Relaxed point defects in MoW2Te6 (Cmcm)

Each is one defect in a periodic cell, named by the atoms that it adds and removes. Nearby atoms may have rearranged, and its site needn't be the most stable one. Unless it was free, the lattice is the bulk crystal's, which may come from another functional.

Te in place of one Mo atom (Mo5Te37W12, charge +3, atomic moments summing to 0.7 μB), relaxed in r2SCAN+rVV10:
54
Lattice="5.3119 -9.2002 0 5.3119 9.2002 0 0 0 14.1918" pbc="T T T"
Te 3.54 -2.009 1.649
Te 5.297 0.966 1.58
Te 7.065 -2.002 1.675
Te 2.056 1.02 1.72
Te 8.543 1.01 1.706
Te 3.569 4.104 1.719
Te 7.084 4.095 1.735
Te 5.33 -4.962 1.754
Te 5.307 7.167 1.765
W 7.184 -3.963 3.507
W 3.48 -3.947 3.509
Mo 5.287 -0.98 3.543
Mo 5.319 5.064 3.547
Te 5.292 -7.991 3.644
W 1.857 -1.095 3.566
W 8.771 -1.07 3.567
W 3.835 2.082 3.562
W 6.792 2.068 3.564
Te 5.325 -5.106 5.083
Te 7.106 4.104 5.346
Te 3.566 -2.056 5.418
Te 7.041 -2.056 5.395
Te 3.545 4.115 5.358
Te 5.307 7.151 5.359
Te 5.296 0.946 5.535
Te 2.116 0.973 5.47
Te 8.49 0.972 5.485
Te 5.314 -7.147 8.833
Te 3.553 -4.09 8.848
Te 5.317 5.116 8.847
Te 7.081 -4.09 8.853
Te 1.771 -1.021 8.858
Te 5.316 -1.027 8.861
Te 8.857 -1.021 8.855
Te 3.54 2.056 8.864
Te 7.088 2.053 8.868
Mo 5.309 -5.124 10.648
W 3.54 -2.057 10.644
W 7.084 -2.05 10.65
W 1.753 1.025 10.641
Mo 5.306 1.017 10.644
W 8.869 1.019 10.644
W 3.546 4.091 10.647
W 7.082 4.096 10.645
Mo 5.307 7.148 10.646
Te 3.549 -4.09 12.443
Te 7.082 -4.089 12.437
Te 1.769 -1.016 12.431
Te 5.311 -1.023 12.43
Te 8.857 -1.016 12.439
Te 3.536 2.05 12.428
Te 7.088 2.051 12.423
Te 5.315 5.117 12.444
Te 5.314 -7.152 12.455

Te in place of one Mo atom (Mo5Te37W12, charge +1, atomic moments summing to 0.8 μB), relaxed in r2SCAN+rVV10:
54
Lattice="5.3119 -9.2002 0 5.3119 9.2002 0 0 0 14.1918" pbc="T T T"
Te 5.324 -4.954 1.723
Te 3.535 -2.01 1.654
Te 7.08 -1.995 1.696
Te 2.023 1.004 1.704
Te 5.301 0.96 1.658
Te 8.588 1.012 1.685
Te 3.573 4.099 1.756
Te 7.074 4.086 1.774
Te 5.304 7.201 1.755
W 7.151 -3.981 3.502
W 3.495 -3.95 3.516
Mo 5.28 -1.016 3.547
Mo 5.321 5.151 3.549
W 1.843 -1.075 3.571
W 8.792 -1.03 3.576
W 3.74 2.031 3.567
W 6.897 2.004 3.57
Te 5.293 -7.935 3.667
Te 5.314 -5.104 5.106
Te 3.548 4.112 5.323
Te 7.093 4.097 5.315
Te 3.553 -2.052 5.419
Te 7.047 -2.059 5.379
Te 5.307 7.182 5.38
Te 5.3 0.946 5.466
Te 2.075 0.96 5.502
Te 8.531 0.957 5.527
Te 5.315 -7.15 8.832
Te 3.552 -4.091 8.841
Te 7.081 -4.092 8.847
Te 5.313 -1.029 8.846
Te 5.317 5.114 8.834
Te 1.772 -1.024 8.859
Te 8.856 -1.024 8.851
Te 3.544 2.055 8.857
Te 7.084 2.052 8.863
Mo 5.309 -5.125 10.644
W 3.547 -2.057 10.641
W 7.08 -2.05 10.639
W 1.758 1.027 10.639
Mo 5.305 1.009 10.639
W 8.867 1.019 10.639
W 3.551 4.094 10.64
W 7.079 4.1 10.639
Mo 5.308 7.142 10.641
Te 3.545 -4.089 12.439
Te 7.087 -4.089 12.433
Te 1.771 -1.018 12.427
Te 5.316 -1.026 12.434
Te 8.857 -1.02 12.431
Te 3.542 2.051 12.427
Te 7.084 2.051 12.42
Te 5.318 5.113 12.446
Te 5.315 -7.155 12.45

Te in place of one Mo atom (Mo5Te37W12, charge -1, atomic moments summing to 0.8 μB), relaxed in r2SCAN+rVV10:
54
Lattice="5.3119 -9.2002 0 5.3119 9.2002 0 0 0 14.1918" pbc="T T T"
Te 8.533 0.823 1.367
Te 3.572 -2.056 1.584
Te 7.044 -2.061 1.716
Te 3.599 4.104 1.737
Te 5.356 -5 1.777
Te 1.886 0.982 1.755
Te 5.296 0.979 1.811
Te 7.164 4.044 1.811
Te 5.337 7.249 1.849
Te 4.749 -7.516 3.549
W 7.201 -4.002 3.549
W 3.545 -3.88 3.539
Mo 5.236 -1.141 3.547
W 8.711 -0.909 3.549
W 7.195 1.89 3.549
W 3.567 2.082 3.548
Mo 5.339 5.105 3.548
W 2.014 -1.111 3.552
Te 5.363 -5.003 5.301
Te 5.295 0.979 5.285
Te 7.169 4.046 5.277
Te 5.336 7.247 5.253
Te 7.046 -2.057 5.378
Te 1.891 0.971 5.353
Te 3.6 4.104 5.361
Te 3.581 -2.068 5.507
Te 8.534 0.825 5.735
Te 5.322 -7.155 8.839
Te 3.557 -4.087 8.848
Te 7.094 -4.095 8.849
Te 5.321 -1.02 8.842
Te 3.547 2.052 8.842
Te 5.327 5.115 8.831
Te 1.786 -1.018 8.85
Te 8.869 -1.036 8.867
Te 7.081 2.059 8.869
Mo 5.318 -5.124 10.645
W 7.077 -2.055 10.642
W 3.557 -2.047 10.647
W 1.776 1.026 10.643
Mo 5.301 1.014 10.643
W 8.865 1.019 10.644
W 3.565 4.088 10.646
W 7.084 4.108 10.645
Mo 5.335 7.137 10.645
Te 5.322 -7.156 12.449
Te 3.558 -4.088 12.445
Te 7.094 -4.094 12.438
Te 1.786 -1.013 12.441
Te 5.325 -1.018 12.445
Te 8.868 -1.036 12.42
Te 3.546 2.049 12.446
Te 7.079 2.059 12.419
Te 5.329 5.115 12.462

W in place of one Te atom (Mo6Te35W13, charge +2), loosely relaxed in r2SCAN+rVV10:
54
Lattice="5.3119 -9.2002 0 5.3119 9.2002 0 0 0 14.1918" pbc="T T T"
Te 5.308 -5.107 1.741
Te 1.777 1.009 1.746
Te 5.308 1.021 1.745
Te 7.083 4.083 1.747
Te 5.31 7.156 1.74
Te 3.538 -2.052 1.758
Te 7.082 -2.054 1.751
Te 8.84 1.01 1.752
Te 3.535 4.083 1.756
Mo 5.315 -7.151 3.523
Mo 5.318 -1.016 3.548
W 8.861 -1.032 3.549
W 3.542 2.039 3.55
W 7.074 2.048 3.547
Mo 5.318 5.121 3.541
W 3.547 -4.099 3.552
W 7.07 -4.093 3.552
W 1.76 -1.023 3.551
Te 5.306 -5.143 5.346
Te 3.537 -2.051 5.336
Te 7.081 -2.052 5.343
Te 1.746 1.025 5.337
Te 5.308 1.02 5.348
Te 8.863 1.024 5.327
Te 3.54 4.086 5.331
Te 7.079 4.085 5.338
Te 5.309 7.15 5.346
Te 3.546 -4.141 8.835
Te 7.086 -4.14 8.833
Te 1.746 -1.003 8.835
Te 5.315 -1.032 8.765
Te 8.887 -0.999 8.822
Te 3.489 2.062 8.818
Te 7.132 2.058 8.82
Te 5.317 5.113 8.753
W 5.327 -7.141 8.991
Mo 5.317 -5.293 10.607
W 3.571 -2.043 10.601
W 7.057 -2.036 10.599
Mo 5.306 0.98 10.59
W 1.62 1.107 10.597
W 9.015 1.104 10.583
W 3.612 4.109 10.612
W 7.015 4.108 10.612
Mo 5.307 7.089 10.613
Te 3.525 -4.103 12.388
Te 7.112 -4.094 12.387
Te 1.763 -1.033 12.385
Te 5.316 -1.024 12.413
Te 8.866 -1.024 12.386
Te 7.08 2.05 12.383
Te 3.557 2.059 12.39
Te 5.314 5.111 12.468
Te 5.316 -7.162 12.616

W in place of one Te atom (Mo6Te35W13, charge -2), relaxed in r2SCAN+rVV10:
54
Lattice="5.3119 -9.2002 0 5.3119 9.2002 0 0 0 14.1918" pbc="T T T"
Te 5.311 -5.073 1.729
Te 7.089 -2.029 1.727
Te 1.775 1.04 1.71
Te 5.303 1.043 1.711
Te 7.083 4.126 1.732
Te 5.313 7.181 1.721
Te 3.539 -2.016 1.78
Te 8.849 1.042 1.79
Te 3.544 4.112 1.765
Mo 5.37 -7.103 3.536
W 3.544 -4.088 3.546
W 7.058 -4.049 3.544
W 1.738 -0.966 3.544
Mo 5.349 -0.968 3.544
W 8.863 -1.041 3.541
W 3.54 2.025 3.529
W 7.024 2.095 3.535
Mo 5.348 5.172 3.547
Te 3.541 -2.014 5.318
Te 8.848 1.051 5.289
Te 3.543 4.1 5.317
Te 5.312 -5.081 5.358
Te 7.091 -2.028 5.354
Te 1.79 1.053 5.368
Te 5.293 1.057 5.368
Te 7.085 4.112 5.354
Te 5.314 7.19 5.368
Te 5.257 -7.13 8.737
Te 5.318 -0.966 8.695
Te 7.083 -4.195 8.824
Te 3.531 -4.071 8.778
Te 8.853 -1.003 8.823
Te 1.82 -0.901 8.765
Te 7.114 2.055 8.827
Te 5.31 5.042 8.765
W 3.519 1.337 9.42
W 3.604 -2.035 10.542
W 3.59 3.852 10.48
Mo 5.199 -5.19 10.601
W 7.053 -2.033 10.578
W 7.112 4.097 10.598
Mo 5.317 7.15 10.578
Mo 5.535 0.976 10.72
W 8.891 1.054 10.658
W 1.487 1.157 10.709
Te 7.126 -4.172 12.277
Te 5.265 5.073 12.327
Te 3.531 -4.028 12.389
Te 8.856 -1.063 12.373
Te 1.78 -1.013 12.353
Te 3.555 1.929 12.382
Te 5.342 -1.092 12.451
Te 7.172 2.111 12.507
Te 5.194 -7.076 12.596

W in place of one Te atom (Mo6Te35W13, charge -4), relaxed in r2SCAN+rVV10:
54
Lattice="5.3119 -9.2002 0 5.3119 9.2002 0 0 0 14.1918" pbc="T T T"
Te 5.324 -5.098 1.735
Te 7.092 -2.02 1.724
Te 1.805 1.02 1.673
Te 5.308 1.041 1.715
Te 7.109 4.106 1.717
Te 5.303 7.169 1.745
Te 3.553 -2.032 1.841
Te 3.556 4.092 1.837
Te 8.877 1.058 1.852
Mo 5.489 -7.114 3.561
W 3.549 -4.157 3.563
W 7.023 -4.021 3.562
W 8.857 -1.079 3.564
Mo 5.397 -0.956 3.565
W 1.709 -0.934 3.563
W 3.515 1.943 3.556
W 6.99 2.122 3.564
Mo 5.419 5.172 3.563
Te 3.548 -2.035 5.295
Te 8.881 1.059 5.269
Te 3.555 4.089 5.299
Te 5.329 -5.095 5.395
Te 7.093 -2.024 5.4
Te 5.296 1.05 5.416
Te 7.107 4.11 5.407
Te 5.306 7.174 5.389
Te 1.826 1.034 5.455
Te 1.732 -1.099 8.641
Te 7.077 -4.078 8.722
Te 7.228 2.053 8.719
Te 3.583 -4.073 8.779
Te 8.868 -1.052 8.845
Te 5.538 -7.169 8.892
Te 5.153 -0.89 8.896
Te 5.342 5.021 8.854
W 3.202 1.962 9.384
Mo 5.329 1.329 10.479
Mo 5.357 -5.016 10.6
W 3.267 -2.096 10.624
W 7.05 -2.091 10.583
W 8.946 1.011 10.611
W 7.231 4.015 10.588
W 3.442 4.121 10.579
Mo 5.424 7.156 10.617
W 1.62 0.521 10.762
Te 5.211 -0.885 12.213
Te 3.403 2.001 12.325
Te 5.365 -7.151 12.422
Te 3.584 -4.11 12.431
Te 7.063 -4.039 12.437
Te 8.852 -1.063 12.351
Te 7.178 2.007 12.424
Te 5.348 5.016 12.358
Te 1.709 -1.248 12.72

W in place of one Te atom (Mo6Te35W13, charge +1, atomic moments summing to 0.8 μB), loosely relaxed in r2SCAN+rVV10:
54
Lattice="5.3119 -9.2002 0 5.3119 9.2002 0 0 0 14.1918" pbc="T T T"
Te 5.309 -5.106 1.744
Te 1.776 1.011 1.749
Te 5.308 1.019 1.745
Te 5.31 7.154 1.744
Te 3.538 -2.05 1.757
Te 7.081 -2.053 1.752
Te 8.845 1.013 1.753
Te 3.537 4.084 1.756
Te 7.083 4.083 1.751
Mo 5.317 -7.148 3.529
Mo 5.317 -1.016 3.548
W 8.86 -1.029 3.547
W 3.544 2.04 3.548
W 7.075 2.046 3.547
Mo 5.318 5.121 3.546
W 3.549 -4.097 3.55
W 7.072 -4.092 3.551
W 1.761 -1.023 3.55
Te 5.309 -5.137 5.348
Te 3.538 -2.052 5.335
Te 7.082 -2.051 5.34
Te 1.752 1.023 5.338
Te 5.308 1.019 5.347
Te 8.863 1.023 5.33
Te 3.539 4.084 5.333
Te 7.081 4.082 5.338
Te 5.308 7.151 5.347
Te 3.547 -4.132 8.824
Te 7.083 -4.13 8.82
Te 1.757 -1.003 8.825
Te 5.31 -1.033 8.764
Te 8.864 -1.001 8.81
Te 7.123 2.037 8.81
Te 3.497 2.053 8.807
Te 5.319 5.115 8.762
W 5.341 -7.128 9.055
Mo 5.316 -5.233 10.617
W 3.582 -2.042 10.596
W 7.039 -2.039 10.597
Mo 5.299 0.976 10.59
W 1.667 1.082 10.602
W 8.976 1.078 10.579
W 3.596 4.098 10.605
W 7.031 4.095 10.604
Mo 5.301 7.102 10.604
Te 3.512 -4.093 12.403
Te 7.12 -4.087 12.397
Te 1.765 -1.044 12.399
Te 5.311 -1.027 12.419
Te 8.854 -1.027 12.397
Te 7.08 2.042 12.385
Te 3.561 2.061 12.399
Te 5.317 5.114 12.44
Te 5.318 -7.164 12.574

W in place of one Te atom (Mo6Te35W13, charge -1, atomic moments summing to 0.7 μB), relaxed in r2SCAN+rVV10:
54
Lattice="5.3119 -9.2002 0 5.3119 9.2002 0 0 0 14.1918" pbc="T T T"
Te 5.309 -5.075 1.73
Te 7.086 -2.027 1.733
Te 1.77 1.043 1.726
Te 5.312 1.043 1.72
Te 7.083 4.12 1.738
Te 5.312 7.179 1.725
Te 3.539 -2.016 1.771
Te 8.849 1.036 1.768
Te 3.541 4.114 1.757
Mo 5.338 -7.108 3.533
W 3.547 -4.079 3.544
W 7.064 -4.052 3.542
W 1.744 -0.976 3.543
Mo 5.342 -0.973 3.543
W 8.863 -1.027 3.54
W 3.549 2.048 3.526
W 7.055 2.085 3.535
Mo 5.334 5.159 3.544
Te 5.311 -5.085 5.349
Te 3.54 -2.013 5.319
Te 7.088 -2.027 5.347
Te 8.849 1.043 5.306
Te 1.779 1.057 5.345
Te 3.54 4.101 5.319
Te 7.084 4.109 5.343
Te 5.302 1.059 5.352
Te 5.312 7.184 5.359
Te 5.256 -7.128 8.734
Te 5.327 -0.964 8.723
Te 7.082 -4.201 8.821
Te 3.532 -4.065 8.78
Te 8.853 -1.003 8.834
Te 1.811 -0.9 8.798
Te 7.12 2.057 8.821
Te 5.311 5.039 8.762
W 3.522 1.377 9.42
W 3.591 3.876 10.489
Mo 5.2 -5.192 10.603
W 7.049 -2.053 10.578
W 3.602 -2.032 10.552
W 7.109 4.097 10.595
Mo 5.322 7.137 10.578
Mo 5.553 0.97 10.716
W 8.893 1.065 10.657
W 1.473 1.151 10.709
Te 7.123 -4.178 12.283
Te 5.27 5.07 12.335
Te 3.527 -4.029 12.389
Te 8.856 -1.06 12.365
Te 1.779 -1.013 12.36
Te 3.559 1.926 12.361
Te 5.344 -1.093 12.451
Te 7.172 2.114 12.507
Te 5.194 -7.077 12.598

W in place of one Te atom (Mo6Te35W13, charge -3, atomic moments summing to 0.8 μB), loosely relaxed in r2SCAN+rVV10:
54
Lattice="5.3119 -9.2002 0 5.3119 9.2002 0 0 0 14.1918" pbc="T T T"
Te 5.318 -5.103 1.706
Te 7.1 -2.052 1.695
Te 1.792 1.009 1.679
Te 5.309 1.015 1.682
Te 7.108 4.072 1.708
Te 5.304 7.166 1.714
Te 3.562 -2.05 1.812
Te 8.858 1.031 1.817
Te 3.55 4.077 1.803
Mo 5.439 -7.111 3.534
W 3.549 -4.163 3.541
W 7.028 -4.047 3.537
W 8.84 -1.096 3.539
W 1.716 -0.971 3.53
Mo 5.414 -0.974 3.542
W 3.54 1.941 3.524
W 6.98 2.07 3.539
Mo 5.396 5.156 3.53
Te 3.552 -2.046 5.266
Te 8.864 1.033 5.255
Te 3.557 4.067 5.261
Te 5.323 -5.107 5.372
Te 7.101 -2.056 5.383
Te 1.806 1.008 5.382
Te 5.296 1.024 5.39
Te 7.097 4.079 5.364
Te 5.31 7.162 5.355
Te 1.783 -1.063 8.737
Te 5.45 -7.203 8.823
Te 7.159 -4.149 8.788
Te 5.227 -0.986 8.824
Te 7.05 2.062 8.806
Te 5.371 5.109 8.771
Te 3.541 -4.071 8.864
Te 8.899 -1.049 8.903
W 3.026 2.294 9.445
Mo 5.177 1.103 10.53
Mo 5.337 -5.13 10.589
W 7.042 -2.106 10.6
W 3.423 -2.01 10.647
W 8.885 1.066 10.606
W 7.046 4.105 10.636
W 3.732 4.268 10.707
Mo 5.47 7.079 10.66
W 1.708 0.677 10.761
Te 8.875 -1.034 12.325
Te 5.32 -7.166 12.43
Te 3.578 -4.101 12.383
Te 7.083 -4.083 12.427
Te 5.288 -0.975 12.35
Te 7.044 2.005 12.368
Te 3.461 2.092 12.374
Te 5.431 5.13 12.594
Te 1.793 -1.176 12.675

Mo in place of one Te atom (Mo7Te35W12, charge +2), relaxed in r2SCAN+rVV10:
54
Lattice="5.3119 -9.2002 0 5.3119 9.2002 0 0 0 14.1918" pbc="T T T"
Te 5.308 -5.104 1.769
Te 3.538 -2.052 1.788
Te 7.08 -2.053 1.783
Te 1.779 1.008 1.773
Te 5.307 1.019 1.779
Te 8.84 1.01 1.78
Te 3.537 4.084 1.786
Te 7.081 4.084 1.779
Te 5.309 7.155 1.772
Mo 5.316 -7.151 3.549
W 3.545 -4.097 3.582
W 7.073 -4.091 3.582
W 1.762 -1.021 3.58
Mo 5.317 -1.016 3.582
W 8.859 -1.028 3.578
W 3.542 2.043 3.579
W 7.077 2.049 3.578
Mo 5.317 5.121 3.575
Te 5.307 -5.144 5.372
Te 3.534 -2.052 5.368
Te 7.082 -2.053 5.374
Te 1.746 1.025 5.362
Te 5.308 1.021 5.377
Te 8.867 1.026 5.357
Te 3.539 4.085 5.364
Te 7.079 4.084 5.37
Te 5.307 7.152 5.375
Te 5.314 -1.034 8.737
Te 5.32 5.121 8.725
Te 3.551 -4.145 8.811
Te 7.088 -4.143 8.81
Te 1.748 -0.992 8.809
Te 8.888 -0.989 8.795
Te 3.485 2.066 8.791
Te 7.141 2.059 8.793
Mo 5.328 -7.124 8.908
Mo 5.32 -5.312 10.583
W 3.57 -2.044 10.577
W 7.059 -2.035 10.572
Mo 5.307 0.983 10.56
W 1.601 1.123 10.566
W 9.033 1.117 10.556
W 3.615 4.109 10.587
W 7.017 4.107 10.585
Mo 5.307 7.098 10.584
Te 7.087 2.05 12.349
Te 3.53 -4.105 12.356
Te 7.112 -4.094 12.356
Te 1.763 -1.02 12.35
Te 5.316 -1.023 12.384
Te 8.867 -1.014 12.353
Te 3.555 2.059 12.359
Te 5.318 5.119 12.446
Te 5.317 -7.161 12.607

Mo in place of one Te atom (Mo7Te35W12, charge -2), relaxed in r2SCAN+rVV10:
54
Lattice="5.3119 -9.2002 0 5.3119 9.2002 0 0 0 14.1918" pbc="T T T"
Te 5.31 -5.076 1.729
Te 7.087 -2.028 1.723
Te 1.774 1.039 1.713
Te 5.306 1.041 1.712
Te 7.084 4.124 1.732
Te 5.312 7.178 1.722
Te 3.54 -2.019 1.778
Te 8.852 1.04 1.785
Te 3.542 4.111 1.759
Mo 5.365 -7.105 3.537
W 3.545 -4.087 3.547
W 7.059 -4.048 3.542
W 1.74 -0.971 3.544
Mo 5.349 -0.972 3.544
W 8.861 -1.041 3.539
W 3.542 2.029 3.525
W 7.033 2.093 3.535
Mo 5.344 5.166 3.545
Te 3.542 -2.015 5.319
Te 8.85 1.046 5.293
Te 3.542 4.098 5.314
Te 5.313 -5.082 5.358
Te 7.091 -2.028 5.355
Te 1.79 1.052 5.361
Te 5.295 1.055 5.36
Te 7.083 4.111 5.353
Te 5.312 7.185 5.364
Te 5.31 -0.966 8.71
Te 1.793 -0.934 8.729
Te 5.279 -7.132 8.76
Te 7.097 -4.174 8.806
Te 3.537 -4.087 8.805
Te 8.853 -0.995 8.845
Te 7.124 2.066 8.784
Te 5.3 5.031 8.789
Mo 3.536 1.263 9.419
W 3.556 -2.015 10.532
W 3.556 3.9 10.517
Mo 5.266 -5.17 10.606
W 7.052 -2.039 10.587
W 7.103 4.052 10.607
Mo 5.331 7.149 10.588
Mo 5.563 1.048 10.701
W 1.499 1.085 10.71
W 8.868 1.082 10.661
Te 7.133 -4.139 12.319
Te 5.265 5.067 12.338
Te 3.541 -4.03 12.365
Te 1.769 -1.041 12.394
Te 5.323 -1.049 12.416
Te 8.854 -1.05 12.369
Te 3.546 1.934 12.353
Te 7.175 2.111 12.543
Te 5.216 -7.075 12.575

Mo in place of one Te atom (Mo7Te35W12, charge +1, atomic moments summing to 0.8 μB), loosely relaxed in r2SCAN+rVV10:
54
Lattice="5.3119 -9.2002 0 5.3119 9.2002 0 0 0 14.1918" pbc="T T T"
Te 5.308 -5.103 1.762
Te 3.538 -2.052 1.78
Te 7.08 -2.053 1.774
Te 1.78 1.008 1.767
Te 5.309 1.018 1.769
Te 8.839 1.009 1.774
Te 3.538 4.085 1.78
Te 7.081 4.082 1.774
Te 5.308 7.155 1.767
Mo 5.317 -7.151 3.543
W 3.546 -4.097 3.575
W 7.074 -4.091 3.574
W 1.763 -1.022 3.573
Mo 5.317 -1.017 3.574
W 8.858 -1.029 3.573
W 3.544 2.042 3.571
W 7.076 2.047 3.573
Mo 5.318 5.121 3.571
Te 5.309 -5.143 5.366
Te 3.536 -2.053 5.362
Te 7.081 -2.053 5.369
Te 1.751 1.026 5.356
Te 5.308 1.019 5.374
Te 8.867 1.026 5.352
Te 3.538 4.084 5.359
Te 7.082 4.083 5.366
Te 5.309 7.154 5.372
Te 5.308 -1.039 8.744
Te 5.325 5.122 8.714
Te 3.555 -4.161 8.83
Te 7.091 -4.156 8.832
Te 1.738 -0.978 8.825
Te 8.884 -0.979 8.801
Te 3.473 2.069 8.809
Te 7.152 2.052 8.797
Mo 5.332 -7.114 8.878
Mo 5.323 -5.329 10.611
W 3.567 -2.045 10.583
W 7.056 -2.033 10.578
Mo 5.308 0.98 10.559
W 1.595 1.134 10.595
W 9.026 1.118 10.574
W 3.642 4.124 10.585
W 7.005 4.113 10.585
Mo 5.305 7.09 10.583
Te 1.763 -1.027 12.349
Te 3.522 -4.095 12.359
Te 7.117 -4.088 12.355
Te 5.313 -1.021 12.384
Te 8.863 -1.015 12.352
Te 7.087 2.044 12.353
Te 3.551 2.057 12.358
Te 5.325 5.121 12.459
Te 5.312 -7.159 12.618

Mo in place of one Te atom (Mo7Te35W12, charge -1, atomic moments summing to 0.8 μB), relaxed in r2SCAN+rVV10:
54
Lattice="5.3119 -9.2002 0 5.3119 9.2002 0 0 0 14.1918" pbc="T T T"
Te 5.309 -5.077 1.731
Te 7.084 -2.025 1.732
Te 1.77 1.043 1.728
Te 5.314 1.044 1.72
Te 3.54 4.115 1.745
Te 7.084 4.121 1.739
Te 5.312 7.178 1.725
Te 3.54 -2.018 1.765
Te 8.852 1.037 1.763
Mo 5.334 -7.111 3.534
W 3.549 -4.074 3.544
W 7.07 -4.054 3.539
W 1.749 -0.983 3.541
Mo 5.336 -0.976 3.542
W 8.863 -1.02 3.538
W 3.55 2.057 3.522
W 7.063 2.083 3.534
Mo 5.327 5.155 3.541
Te 5.314 -5.086 5.346
Te 3.541 -2.015 5.323
Te 7.088 -2.026 5.343
Te 8.852 1.041 5.311
Te 1.782 1.055 5.337
Te 5.302 1.059 5.345
Te 3.54 4.101 5.32
Te 7.083 4.111 5.339
Te 5.31 7.181 5.354
Te 5.318 -0.958 8.75
Te 5.279 -7.132 8.756
Te 7.095 -4.183 8.806
Te 3.539 -4.083 8.801
Te 1.779 -0.936 8.769
Te 7.132 2.068 8.778
Te 5.302 5.018 8.786
Te 8.853 -0.997 8.856
Mo 3.535 1.325 9.407
W 3.552 -2.021 10.545
W 3.555 3.909 10.523
Mo 5.26 -5.174 10.607
W 7.047 -2.058 10.588
W 7.108 4.052 10.605
Mo 5.338 7.13 10.587
W 1.487 1.077 10.712
Mo 5.577 1.051 10.697
W 8.872 1.091 10.662
Te 7.127 -4.148 12.324
Te 3.547 1.929 12.342
Te 5.269 5.057 12.342
Te 3.538 -4.035 12.371
Te 1.768 -1.044 12.4
Te 5.324 -1.048 12.416
Te 8.856 -1.049 12.362
Te 7.177 2.112 12.543
Te 5.217 -7.081 12.577
